Relaxed crystal structures

LaBiSb (Cmce), relaxed in r2SCAN+rVV10:
{"group": "Cmce", "cell": {"a": 6.438, "b": 6.342, "c": 18.781}, "sites": [["La", "8f", 0, 0.135, 0.1054], ["Bi", "8e", 0.25, 0.3655, 0.25], ["Sb", "8f", 0, 0.1273, 0.4373]]}

LaBiSb (P4/nmm), relaxed in r2SCAN+rVV10:
{"group": "P4/nmm", "origin": 2, "cell": {"a": 4.633, "c": 8.82}, "sites": [["Bi", "2a", 0.75, 0.25, 0], ["La", "2c", 0.25, 0.25, 0.3089], ["Sb", "2c", 0.25, 0.25, 0.6736]]}
